Relaxed structures from a DFT study of a Si dangling bond (backed by two Ge and one Si) near the interface of HfO2/SiO2 on Si0.75Ge0.25(001) strained to Si

They can include metastable forms and reference structures, such as a clean host or a free molecule. Learned potentials proposed many of the starting structures, and made any amorphous part.

A reaction's end (Ge22H5Hf33O130Si100, charge +1), relaxed in r2SCAN:
290
Lattice="10.8885 0 0 0 10.8885 0 1.0626 -0.3853 38.1647" pbc="T T T"
O 2.849 2.75 0.064
O 8.334 8.101 0.083
Si 4.049 3.852 0.224
Si 9.496 9.235 0.237
Si 1.601 1.736 0.335
Si 1.984 7.067 0.331
Si 4.07 9.373 0.276
Si 7.21 6.969 0.421
Si 7.511 1.803 0.501
Si 9.152 3.567 0.51
Ge 2.832 0.042 1.542
Si 8.518 0.039 1.634
Si 5.678 2.769 1.614
Si 3.067 5.493 1.637
Si 0.25 8.134 1.554
Ge 5.594 8.179 1.632
Ge 0.081 2.746 1.775
Ge 8.309 5.383 1.753
Si 4.298 1.365 2.941
Ge 1.563 4.202 3.009
Si 9.807 6.777 2.993
Si 1.533 9.528 2.996
Ge 7.028 9.604 2.978
Si 6.914 4.082 3.145
Si 4.337 6.798 3.107
Si 9.773 1.282 3.177
Si 5.619 0.035 4.378
Ge 2.939 2.726 4.364
Si 8.349 2.702 4.43
Si 2.92 8.19 4.379
Ge 8.403 8.155 4.366
Si 0.26 -0.046 4.485
Si 0.21 5.495 4.452
Si 5.649 5.467 4.518
Si 1.593 1.365 5.814
Si 6.98 1.36 5.76
Si 4.261 4.098 5.791
Si 9.736 4.084 5.787
Si 1.573 6.847 5.766
Si 7.039 6.823 5.833
Si 4.293 9.541 5.775
Si 9.745 9.515 5.787
Ge 8.359 -0.002 7.146
Si 2.971 0.036 7.171
Si 0.212 2.726 7.169
Ge 5.616 2.712 7.15
Ge 2.91 5.474 7.17
Si 8.411 5.464 7.175
Ge 11.074 8.142 7.179
Si 5.66 8.189 7.175
Si 9.739 1.365 8.535
Ge 7.002 4.114 8.547
Ge 1.574 9.562 8.549
Si 4.296 1.365 8.591
Si 1.546 4.1 8.556
Si 4.319 6.814 8.553
Si 9.726 6.792 8.604
Si 7.012 9.53 8.569
Si 5.693 0.023 9.938
Si 11.04 -0.004 9.917
Si 2.951 2.787 9.906
Si 8.364 8.178 9.948
Ge 8.361 2.695 9.956
Si 11.097 5.442 9.955
Si 5.635 5.463 9.95
Ge 2.964 8.169 9.962
Si 1.556 1.39 11.138
Si 9.703 4.108 11.291
Si 1.562 6.801 11.332
Si 6.987 6.824 11.294
Si 4.375 9.557 11.293
Si 7.003 1.337 11.402
Si 4.312 4.107 11.363
Si 9.698 9.537 11.358
Ge 2.96 0.101 12.514
Ge 11.057 2.653 12.55
Si 2.977 5.527 12.707
Ge 8.336 5.47 12.7
Si 11.098 8.174 12.688
Si 8.338 -0.03 12.804
Si 5.662 2.725 12.768
Ge 5.683 8.185 12.753
Ge 1.563 4.066 13.888
Si 1.647 9.59 13.881
Si 4.289 1.324 14.083
Si 9.769 1.313 14.071
Si 9.745 6.843 14.085
Si 6.985 4.097 14.165
Si 4.236 6.904 14.189
Ge 7.033 9.518 14.355
Si 2.64 2.496 15.234
Si 10.921 5.205 15.239
Si 0.546 0.17 15.305
Si 8.713 2.964 15.325
Si 5.839 5.752 15.45
Si 3.257 8.76 15.359
Si 5.053 10.409 15.409
Si 8.251 7.828 15.63
O 1.57 1.369 15.751
O 9.819 4.095 15.809
O 7.062 6.743 15.893
H 0.803 5.814 16.343
O 3.068 3.303 16.577
O 8.172 2.19 16.662
O 11.184 10.236 16.71
H 5.293 -0.048 16.817
O 2.469 8.634 16.829
O 5.112 5.403 16.87
O 8.894 8.071 17.128
Si 1.27 9.351 17.68
Si 2.594 3.375 18.119
O 6.472 3.546 18.057
Si 7.857 2.712 18.159
O 1.067 3.965 18.234
O 10.028 5.9 18.16
Si 5.309 4.648 18.273
Si 9.783 7.49 18.362
O 11.214 8.242 18.389
O 2.687 1.895 18.738
O 9.223 3.458 18.661
O 3.824 4.215 18.797
Si 10.501 4.48 18.801
O 1.957 10.254 18.837
O 7.451 1.493 19.117
O 5.941 5.576 19.447
Si 2.061 0.75 19.669
O 9 7.725 19.796
O 0.56 1.276 20.035
O 6.664 10.066 20.136
Si 7.529 0.542 20.404
O 10.727 4.729 20.376
O 9.122 0.248 20.604
O 2.918 0.566 21.026
Si 6.376 5.181 20.956
Si 10.389 1.027 21.202
O 7.822 4.532 21.242
Si 9.19 7.982 21.387
Hf 5.993 8.789 21.453
O 5.277 4.145 21.591
O 6.365 6.649 21.672
O 7.067 1.21 21.796
O 3.245 5.751 21.822
O 10.35 8.953 21.756
Hf 9.711 4.459 21.973
O 10.025 2.409 22.054
O 4.144 8.225 22.064
O 9.322 6.574 22.248
O 7.842 8.556 22.21
O 2.837 3.137 22.32
Si 3.881 4.355 22.343
O 1.542 7.692 22.308
O 11.057 0.281 22.483
Si 3.003 7.175 22.529
O 5.397 10.262 22.727
Hf 3.13 1.028 22.928
O 11.281 4.81 23.302
Hf 0.688 9.232 23.276
O 2.581 9.952 23.448
Hf 7.568 6.621 23.481
Hf 6.57 0.841 23.677
O 4.889 1.943 23.73
O 1.584 1.812 23.896
O 3.834 4.584 24.006
O 6.458 4.993 23.985
Hf 10.427 1.54 24.094
O 8.848 4.855 24.111
O 8.399 1.975 24.161
O 3.331 7.191 24.208
O 5.869 7.597 24.207
Hf 1.836 3.825 24.321
Hf 4.434 9.179 24.27
O 11.45 7.826 24.817
Hf 10.418 6.028 24.878
O 8.713 7.443 24.941
O 10.625 10.603 24.881
O 6.208 10.138 25.045
Hf 5.026 5.912 25.14
O 3.705 0.332 25.222
Hf 7.497 3.597 25.165
O 10.985 3.068 25.409
O 1.364 5.475 25.623
O 6.568 1.663 25.697
Hf 4.529 2.194 25.858
O 2.704 3.01 26.058
O 5.578 4.004 26.102
Hf 2.142 7.313 26.155
O 3.702 8.765 26.181
O 6.681 6.273 26.491
O 3.745 6.016 26.669
O 8.598 9.759 26.673
O 9.773 5.99 26.761
Hf 6.817 -0.249 26.898
Hf 8.286 7.577 26.928
Hf 10.516 10.421 26.925
O 1.446 0.772 27.01
O 1.269 9.116 27.023
Hf 3.017 10.471 27.048
O 7.982 3.753 27.065
O 9.913 1.449 27.186
Hf 0.926 2.714 27.294
O 4.678 0.897 27.511
O 6.489 8.82 27.725
Hf 6.492 4.912 28.044
O 1.917 6.891 28.225
O 9.963 7.93 28.181
O 7.25 1.124 28.346
O 10.375 3.908 28.361
Hf 8.861 2.49 28.519
O 2.22 3.791 28.477
O 4.881 3.678 28.632
Hf 3.366 5.47 28.637
O 8.012 6.159 28.712
Hf 9.943 5.85 28.89
O 5.204 6.397 29.013
O 2.768 9.7 29.021
O 10.608 10.325 29.022
Hf 0.824 8.508 29.116
Hf 5.578 1.873 29.343
O 0.907 1.862 29.504
Hf 5.76 8.331 29.546
O 7.278 3.456 29.555
O 5.386 10.472 29.825
O 3.709 1.494 30.047
Hf 2.342 2.957 30.34
O 11.048 6.937 30.285
O 9.26 1.875 30.425
O 2.883 5.12 30.539
O 7.368 8.212 30.547
Hf 10.877 0.487 30.721
Hf 3.58 10.36 30.671
O 9.518 4.655 30.914
O 0.919 9.353 31.034
O 4.398 8.465 31.076
O 5.838 2.475 31.392
Hf 7.905 3.234 31.528
O 1.926 0.849 31.752
O 1.044 3.683 31.81
Si 10.564 4.494 32.12
Si 7.696 8.406 32.114
O 3.497 3.374 32.213
O 7.034 4.92 32.208
Hf 11.146 7.854 32.248
O 9.871 0.073 32.422
O 2.372 7.201 32.411
O 9.16 7.846 32.386
O 7.446 9.946 32.518
Hf 2.505 5.168 32.576
Si 4.819 2.583 32.663
O 7.809 1.712 32.787
O 11.226 5.803 32.795
O 6.492 7.577 32.934
O 3.175 9.828 32.873
O 4.234 1.107 33.042
Si 8.409 0.253 33.079
Si 2.718 0.473 33.143
O 4.697 5.95 33.126
Hf 4.026 7.959 33.088
O 9.754 3.596 33.244
Si 6.351 5.923 33.233
O 5.422 3.307 33.998
O 11.205 8.701 34.092
O 1.886 0.782 34.457
O 2.442 5.126 34.579
O 7.181 5.781 34.645
O 8.313 0.108 34.712
Si 9.977 3.434 34.889
O 3.3 7.622 34.984
O 11.496 2.888 35.237
O 8.739 2.586 35.446
O 9.715 4.973 35.43
O 9.193 7.475 35.392
O 3.474 2.524 35.479
Si 5.1 2.786 35.527
Si 10.663 8.174 35.48
Si 1.946 1.944 35.595
Si 8.44 6.046 35.622
Si 2.479 6.375 35.569
Si 7.803 1.265 35.719
O 6.187 1.56 35.662
H 11.083 5.944 35.653
O 11.652 6.763 35.727
O 5.426 3.789 36.774
O 10.911 9.105 36.78
O 1.849 1.246 37.049
O 2.705 5.9 37.087
O 7.863 5.947 37.122
O 8.141 0.781 37.209
H 5.775 9.556 37.225
H 10.699 3.617 37.349
O 4.027 7.874 37.956

A reaction's end (Ge22H5Hf33O130Si100, charge +1), relaxed in r2SCAN:
290
Lattice="10.8885 0 0 0 10.8885 0 1.0626 -0.3853 38.1647" pbc="T T T"
O 2.835 2.785 0.091
O 8.316 8.136 0.129
Si 4.045 3.88 0.21
Si 9.487 9.267 0.185
Si 1.609 1.744 0.323
Si 2.005 7.064 0.281
Si 4.066 9.403 0.264
Si 7.179 7.014 0.39
Si 7.426 1.727 0.497
Si 9.062 3.518 0.742
Ge 2.832 0.061 1.545
Si 0.256 8.15 1.491
Si 8.528 0.037 1.639
Si 5.654 2.783 1.609
Si 3.085 5.527 1.633
Ge 5.581 8.21 1.634
Ge 0.134 2.76 1.812
Ge 8.282 5.471 1.786
Si 4.29 1.38 2.95
Ge 1.592 4.253 3.026
Si 9.838 6.829 2.989
Si 1.524 9.529 2.972
Ge 7.022 9.622 2.982
Si 6.912 4.081 3.142
Si 4.342 6.822 3.112
Si 9.757 1.301 3.182
Si 5.616 0.052 4.383
Ge 2.942 2.746 4.375
Si 8.348 2.72 4.446
Si 2.917 8.211 4.375
Ge 8.407 8.178 4.367
Si 0.267 -0.034 4.471
Si 0.21 5.525 4.455
Si 5.656 5.487 4.517
Si 1.59 1.379 5.812
Si 6.974 1.376 5.769
Si 4.268 4.119 5.796
Si 9.739 4.108 5.791
Si 7.048 6.839 5.833
Si 1.575 6.873 5.771
Si 9.747 9.54 5.786
Si 4.288 9.558 5.776
Ge 8.359 0.017 7.15
Si 2.968 0.052 7.173
Si 0.212 2.742 7.169
Ge 5.617 2.731 7.159
Ge 2.912 5.495 7.172
Si 8.413 5.483 7.182
Si 5.659 8.204 7.172
Ge 11.074 8.165 7.182
Si 9.739 1.383 8.539
Si 4.294 1.381 8.594
Si 1.547 4.116 8.555
Ge 7.004 4.132 8.554
Si 4.321 6.831 8.557
Si 9.727 6.812 8.607
Si 7.011 9.544 8.569
Ge 1.574 9.581 8.555
Si 5.691 0.037 9.939
Si 11.038 0.013 9.922
Si 2.949 2.803 9.909
Ge 8.36 2.71 9.962
Si 5.635 5.479 9.956
Si 11.098 5.457 9.955
Ge 2.964 8.185 9.966
Si 8.362 8.192 9.952
Si 1.554 1.407 11.142
Si 9.704 4.124 11.295
Si 1.562 6.814 11.334
Si 6.987 6.839 11.3
Si 4.375 9.571 11.297
Si 7.001 1.35 11.404
Si 4.31 4.121 11.366
Si 9.696 9.552 11.361
Ge 2.959 0.115 12.517
Ge 11.056 2.667 12.555
Si 2.975 5.54 12.711
Ge 8.334 5.482 12.705
Si 11.095 8.186 12.689
Si 8.334 -0.018 12.807
Si 5.66 2.737 12.771
Ge 5.682 8.198 12.759
Ge 1.562 4.079 13.894
Si 1.646 9.601 13.88
Si 4.287 1.335 14.087
Si 9.767 1.323 14.072
Si 9.744 6.855 14.089
Si 6.983 4.106 14.17
Si 4.235 6.916 14.193
Ge 7.032 9.53 14.362
Si 2.638 2.506 15.24
Si 10.918 5.216 15.246
Si 0.542 0.176 15.307
Si 8.709 2.969 15.331
Si 3.253 8.771 15.362
Si 5.05 10.421 15.413
Si 5.834 5.759 15.457
Si 8.25 7.836 15.637
O 1.566 1.376 15.744
O 9.816 4.103 15.803
O 7.059 6.753 15.886
H 0.802 5.826 16.348
O 3.063 3.308 16.582
O 8.172 2.188 16.661
O 11.18 10.239 16.706
H 5.29 -0.033 16.819
O 2.462 8.64 16.824
O 5.107 5.411 16.873
O 8.893 8.074 17.131
Si 1.265 9.356 17.684
O 6.467 3.546 18.036
Si 2.588 3.378 18.128
Si 7.851 2.711 18.162
O 1.062 3.969 18.232
O 10.027 5.902 18.157
Si 5.308 4.648 18.277
Si 9.78 7.489 18.369
O 11.211 8.244 18.385
O 2.681 1.896 18.741
O 9.219 3.461 18.652
O 3.821 4.218 18.797
Si 10.496 4.482 18.809
O 1.957 10.26 18.832
O 7.439 1.496 19.119
O 5.948 5.57 19.447
Si 2.06 0.751 19.68
O 8.995 7.724 19.796
O 0.558 1.271 20.041
O 6.66 10.062 20.133
Si 7.523 0.538 20.406
O 10.721 4.729 20.38
O 9.12 0.248 20.591
O 2.921 0.559 21.028
Si 6.379 5.177 20.961
Si 10.383 1.022 21.206
O 7.823 4.52 21.234
Si 9.186 7.979 21.39
Hf 5.991 8.788 21.461
O 5.276 4.142 21.587
O 6.372 6.647 21.669
O 10.354 8.945 21.746
O 7.066 1.202 21.798
O 3.243 5.742 21.818
Hf 9.708 4.452 21.985
O 4.143 8.216 22.05
O 10.022 2.405 22.054
O 9.314 6.569 22.244
O 7.844 8.559 22.213
O 2.841 3.127 22.318
Si 3.88 4.349 22.343
O 1.541 7.684 22.303
O 11.042 0.27 22.486
Si 3.003 7.168 22.526
O 5.387 10.261 22.727
Hf 3.135 1.019 22.938
O 11.283 4.802 23.3
Hf 0.686 9.221 23.277
O 2.577 9.942 23.444
Hf 7.568 6.619 23.489
Hf 6.569 0.834 23.684
O 4.891 1.94 23.735
O 1.581 1.801 23.89
O 3.832 4.58 24.003
O 6.458 4.989 23.978
Hf 10.425 1.526 24.104
O 8.849 4.847 24.106
O 8.398 1.966 24.16
O 3.332 7.186 24.203
O 5.868 7.594 24.203
Hf 1.836 3.814 24.324
Hf 4.43 9.174 24.274
O 11.451 7.813 24.813
Hf 10.419 6.018 24.883
O 8.717 7.435 24.944
O 10.626 10.589 24.885
O 6.209 10.13 25.043
Hf 5.026 5.904 25.139
O 3.704 0.322 25.215
Hf 7.494 3.589 25.166
O 10.986 3.058 25.41
O 1.366 5.464 25.622
O 6.568 1.654 25.698
Hf 4.529 2.184 25.868
O 2.704 2.997 26.054
O 5.577 3.995 26.093
Hf 2.143 7.301 26.159
O 3.703 8.755 26.18
O 6.686 6.256 26.483
O 3.746 6.005 26.666
O 8.595 9.749 26.673
O 9.776 5.975 26.761
Hf 6.813 -0.265 26.902
Hf 8.285 7.566 26.934
Hf 10.513 10.403 26.933
O 1.444 0.759 27.01
O 1.268 9.102 27.021
O 7.982 3.737 27.063
Hf 3.012 10.458 27.05
O 9.913 1.435 27.184
Hf 0.925 2.699 27.299
O 4.675 0.88 27.509
O 6.485 8.8 27.713
Hf 6.492 4.897 28.043
O 1.922 6.879 28.223
O 9.961 7.922 28.175
O 7.251 1.11 28.343
O 10.375 3.892 28.359
Hf 8.861 2.474 28.521
O 2.224 3.77 28.476
O 4.885 3.652 28.619
Hf 3.362 5.453 28.642
O 8.012 6.144 28.706
Hf 9.944 5.837 28.893
O 5.205 6.372 29.005
O 2.763 9.689 29.015
O 10.606 10.312 29.025
Hf 0.822 8.492 29.122
Hf 5.578 1.854 29.346
O 0.907 1.849 29.511
Hf 5.751 8.309 29.538
O 7.279 3.443 29.555
O 5.387 10.46 29.812
O 3.712 1.483 30.057
Hf 2.344 2.948 30.349
O 11.051 6.921 30.274
O 9.255 1.855 30.427
O 2.882 5.098 30.536
O 7.365 8.177 30.524
Hf 10.883 0.47 30.727
Hf 3.583 10.336 30.667
O 9.522 4.634 30.905
O 0.921 9.344 31.035
O 4.396 8.451 31.056
O 5.844 2.463 31.396
Hf 7.91 3.217 31.528
O 1.933 0.836 31.76
O 1.047 3.665 31.82
Si 10.57 4.486 32.112
Si 7.699 8.39 32.087
O 3.498 3.365 32.221
O 7.061 4.904 32.22
Hf 11.153 7.849 32.275
O 9.874 0.071 32.433
O 2.383 7.193 32.418
O 9.162 7.84 32.364
O 7.445 9.941 32.454
Hf 2.506 5.166 32.601
Si 4.821 2.576 32.662
O 7.811 1.701 32.806
O 11.222 5.796 32.782
O 6.499 7.571 32.921
O 3.197 9.819 32.87
Si 8.399 0.227 33.063
Si 2.732 0.457 33.143
O 4.242 1.105 33.066
O 4.718 5.925 33.1
Hf 4.044 7.935 33.107
O 9.76 3.578 33.237
Si 6.368 5.917 33.232
O 5.431 3.299 33.998
O 11.201 8.689 34.085
O 1.896 0.778 34.459
O 2.423 5.156 34.578
O 7.194 5.793 34.646
O 8.25 0.031 34.693
Si 9.964 3.406 34.87
O 3.405 7.579 34.978
O 11.485 2.877 35.294
O 8.796 2.468 35.447
O 9.26 7.429 35.398
O 3.481 2.519 35.5
Si 5.108 2.781 35.519
O 9.63 4.86 35.503
Si 10.76 8.105 35.507
Si 1.952 1.941 35.584
Si 8.477 6.031 35.613
Si 2.433 6.414 35.586
Si 7.791 1.206 35.692
O 6.185 1.549 35.672
O 11.811 6.938 35.897
O 5.442 3.78 36.773
O 10.812 9.19 36.756
O 1.84 1.268 37.06
O 2.839 5.842 37.068
O 7.852 5.972 37.118
O 8.113 0.728 37.203
H 5.784 9.594 37.227
H 11.059 3.516 37.415
H 10.52 4.117 37.448
O 4.02 7.915 37.957

A reaction's end (Ge22H5Hf33O130Si100, charge +1), relaxed in r2SCAN:
290
Lattice="10.8885 0 0 0 10.8885 0 1.0626 -0.3853 38.1647" pbc="T T T"
O 2.837 2.769 0.065
O 8.313 8.128 0.108
Si 4.046 3.862 0.24
Si 9.459 9.282 0.213
Si 4.065 9.388 0.292
Si 1.602 1.743 0.357
Si 7.202 6.982 0.411
Si 1.991 7.07 0.356
Si 7.497 1.798 0.509
Si 9.136 3.566 0.503
Si 0.228 8.155 1.524
Ge 2.832 0.055 1.563
Si 5.671 2.774 1.622
Ge 5.587 8.182 1.638
Si 8.505 0.05 1.659
Ge 8.301 5.393 1.742
Si 3.07 5.5 1.663
Ge 0.066 2.756 1.776
Si 4.293 1.379 2.957
Ge 1.552 4.209 3.016
Si 9.8 6.793 2.978
Si 1.517 9.529 2.99
Ge 7.013 9.611 2.988
Si 6.913 4.094 3.144
Si 4.337 6.81 3.124
Si 9.765 1.295 3.188
Si 5.611 0.044 4.389
Ge 2.929 2.737 4.375
Si 8.343 2.716 4.437
Si 0.198 5.512 4.447
Si 2.909 8.202 4.382
Ge 8.397 8.161 4.365
Si 0.256 -0.039 4.487
Si 5.65 5.475 4.526
Si 1.585 1.371 5.82
Si 6.975 1.372 5.765
Si 4.256 4.109 5.797
Si 9.73 4.099 5.79
Si 7.037 6.832 5.838
Si 1.564 6.857 5.767
Si 9.738 9.523 5.787
Si 4.281 9.551 5.781
Ge 8.354 0.007 7.148
Si 2.963 0.045 7.179
Si 0.206 2.738 7.17
Ge 5.61 2.721 7.155
Ge 2.904 5.485 7.172
Si 8.407 5.475 7.183
Si 5.653 8.198 7.177
Ge 11.067 8.151 7.181
Si 9.734 1.375 8.536
Si 4.291 1.375 8.596
Si 1.541 4.109 8.558
Ge 6.996 4.123 8.551
Si 4.313 6.823 8.556
Si 9.721 6.803 8.609
Si 7.006 9.54 8.571
Ge 1.567 9.57 8.553
Si 5.688 0.032 9.942
Si 11.034 0.006 9.92
Si 2.946 2.797 9.909
Ge 8.355 2.703 9.958
Si 5.629 5.472 9.953
Si 11.093 5.451 9.958
Ge 2.959 8.178 9.965
Si 8.358 8.188 9.951
Si 1.551 1.399 11.14
Si 9.699 4.117 11.292
Si 1.558 6.809 11.336
Si 6.982 6.833 11.296
Si 4.37 9.565 11.295
Si 6.999 1.346 11.405
Si 4.307 4.116 11.365
Si 9.692 9.547 11.361
Ge 2.955 0.109 12.516
Ge 11.053 2.662 12.552
Si 2.973 5.535 12.71
Ge 8.332 5.479 12.7
Si 11.093 8.183 12.69
Si 8.333 -0.021 12.807
Si 5.658 2.733 12.769
Ge 5.679 8.194 12.756
Ge 1.559 4.073 13.892
Si 1.643 9.598 13.883
Si 4.285 1.331 14.084
Si 9.767 1.321 14.073
Si 9.741 6.851 14.087
Si 6.983 4.104 14.165
Si 4.233 6.911 14.191
Ge 7.029 9.526 14.358
Si 2.638 2.502 15.234
Si 10.917 5.213 15.241
Si 0.544 0.178 15.308
Si 8.711 2.973 15.324
Si 3.254 8.767 15.359
Si 5.048 10.417 15.411
Si 5.838 5.758 15.45
Si 8.247 7.834 15.631
O 1.567 1.377 15.757
O 9.816 4.103 15.815
O 7.059 6.75 15.899
H 0.799 5.823 16.346
O 3.072 3.308 16.578
O 8.169 2.197 16.661
O 11.182 10.243 16.714
H 5.285 -0.038 16.82
O 2.466 8.638 16.83
O 5.113 5.403 16.871
O 8.892 8.075 17.131
Si 1.268 9.354 17.679
Si 2.595 3.379 18.118
O 6.47 3.545 18.07
Si 7.857 2.714 18.159
O 1.067 3.965 18.233
O 10.028 5.903 18.163
Si 5.308 4.65 18.275
Si 9.783 7.493 18.361
O 11.213 8.246 18.392
O 2.69 1.898 18.739
O 9.223 3.46 18.665
O 3.822 4.22 18.801
Si 10.502 4.481 18.799
O 1.957 10.255 18.839
O 7.459 1.49 19.116
O 5.942 5.579 19.448
Si 2.064 0.753 19.667
O 9.001 7.725 19.798
O 0.563 1.279 20.036
O 6.671 10.064 20.137
Si 7.534 0.541 20.402
O 10.731 4.728 20.375
O 9.127 0.245 20.608
O 2.922 0.567 21.024
Si 6.379 5.179 20.954
Si 10.394 1.026 21.202
O 7.826 4.533 21.244
Si 9.194 7.981 21.387
Hf 5.999 8.785 21.45
O 5.281 4.142 21.589
O 6.368 6.647 21.673
O 7.071 1.209 21.795
O 3.248 5.749 21.819
O 10.353 8.954 21.758
Hf 9.717 4.457 21.97
O 10.029 2.407 22.057
O 4.149 8.224 22.063
O 9.329 6.573 22.249
O 7.846 8.551 22.213
O 2.839 3.136 22.319
Si 3.884 4.354 22.338
O 1.546 7.692 22.305
O 11.065 0.28 22.483
Si 3.008 7.175 22.525
O 5.402 10.258 22.725
Hf 3.134 1.026 22.924
O 11.286 4.805 23.302
Hf 0.692 9.23 23.274
O 2.587 9.95 23.448
Hf 7.576 6.615 23.477
Hf 6.573 0.838 23.674
O 4.892 1.939 23.731
O 1.591 1.81 23.899
O 3.839 4.583 24.002
O 6.465 4.986 23.982
Hf 10.433 1.536 24.092
O 8.853 4.849 24.112
O 8.404 1.969 24.164
O 3.335 7.19 24.205
O 5.876 7.592 24.207
Hf 1.843 3.823 24.32
Hf 4.44 9.176 24.268
O 11.451 7.822 24.813
Hf 10.42 6.021 24.879
O 8.717 7.435 24.943
O 10.631 10.6 24.883
O 6.217 10.132 25.041
Hf 5.038 5.907 25.131
O 3.712 0.325 25.226
Hf 7.503 3.591 25.167
O 10.989 3.065 25.41
O 1.369 5.472 25.622
O 6.572 1.657 25.698
Hf 4.533 2.185 25.86
O 2.709 3.01 26.062
O 5.583 3.997 26.102
Hf 2.142 7.316 26.145
O 3.708 8.759 26.181
O 6.689 6.26 26.491
O 3.747 6.008 26.651
O 8.607 9.752 26.676
O 9.779 5.98 26.763
Hf 6.826 -0.256 26.893
Hf 8.293 7.567 26.93
Hf 10.524 10.414 26.929
O 1.454 0.768 27.013
O 1.273 9.11 27.022
O 7.989 3.739 27.068
Hf 3.023 10.464 27.051
O 9.924 1.443 27.191
Hf 0.927 2.707 27.288
O 4.681 0.893 27.515
O 6.491 8.812 27.713
Hf 6.505 4.899 28.046
O 1.93 6.885 28.215
O 9.967 7.919 28.184
O 7.258 1.114 28.348
O 10.383 3.897 28.367
Hf 8.869 2.48 28.527
O 2.221 3.783 28.486
O 4.887 3.666 28.635
Hf 3.375 5.461 28.59
O 8.016 6.147 28.714
Hf 9.949 5.842 28.899
O 5.201 6.383 28.997
O 2.767 9.691 29.022
O 10.612 10.313 29.026
Hf 0.826 8.493 29.126
Hf 5.591 1.861 29.349
O 0.918 1.843 29.515
Hf 5.752 8.319 29.529
O 7.288 3.445 29.564
O 5.39 10.462 29.82
O 3.72 1.482 30.058
Hf 2.348 2.932 30.332
O 11.062 6.921 30.282
O 9.27 1.864 30.431
O 2.888 5.156 30.52
O 7.354 8.184 30.53
Hf 10.878 0.463 30.733
Hf 3.585 10.345 30.67
O 9.532 4.649 30.923
O 0.916 9.342 31.045
O 4.395 8.452 31.06
O 5.85 2.464 31.4
Hf 7.923 3.219 31.542
O 1.932 0.841 31.762
O 1.082 3.7 31.794
Si 10.592 4.492 32.12
Si 7.677 8.379 32.099
O 3.518 3.399 32.208
O 7.034 4.899 32.223
Hf 11.127 7.866 32.293
O 9.852 0.036 32.413
O 2.394 7.235 32.44
O 9.136 7.809 32.37
Hf 2.557 5.228 32.468
O 7.424 9.922 32.49
Si 4.832 2.595 32.67
O 7.819 1.69 32.794
O 11.271 5.801 32.784
O 6.45 7.557 32.907
O 3.215 9.836 32.877
Si 8.391 0.216 33.079
Si 2.731 0.473 33.15
O 4.233 1.132 33.066
O 4.671 5.914 33.107
Hf 4.08 7.974 33.095
O 9.805 3.562 33.232
Si 6.339 5.898 33.247
O 5.432 3.323 34.005
O 11.161 8.723 34.085
O 1.889 0.777 34.463
O 8.266 0.034 34.704
O 2.375 5.186 34.662
O 7.162 5.813 34.653
Si 9.997 3.432 34.889
H 1.772 4.499 35.011
O 3.421 7.582 34.969
O 11.604 2.991 35.219
O 8.867 2.445 35.428
O 9.627 4.909 35.413
O 9.227 7.46 35.383
O 3.491 2.538 35.477
Si 5.133 2.791 35.537
Si 10.704 8.166 35.521
O 6.225 1.573 35.65
Si 1.98 1.922 35.61
Si 8.462 6.049 35.619
Si 7.831 1.21 35.722
Si 2.422 6.544 35.682
O 11.788 7.005 35.883
O 5.441 3.786 36.787
O 10.775 9.228 36.769
O 1.862 1.236 37.057
O 2.802 5.881 37.101
O 7.856 5.969 37.116
O 8.125 0.748 37.226
H 5.765 9.57 37.238
H 10.683 3.601 37.337
O 4.006 7.904 37.979
